Relaxed crystal structures

CoV2O6 (C2/m), relaxed in r2SCAN+U:
{"group": "C2/m", "cell": {"a": 13.385, "b": 10.004, "c": 9.507, "beta": 133.76}, "sites": [["Co", "4i", 0.0455, 0, 0.2921], ["V", "4g", 0, 0.2529, 0], ["V", "4i", 0.2573, 0, 0.7898], ["O", "4i", 0.1265, 0, 0.7741], ["O", "4i", 0.1992, 0, 0.5694], ["O", "8j", 0.049, 0.1583, 0.1814], ["O", "8j", 0.1383, 0.357, 0.0801]]}
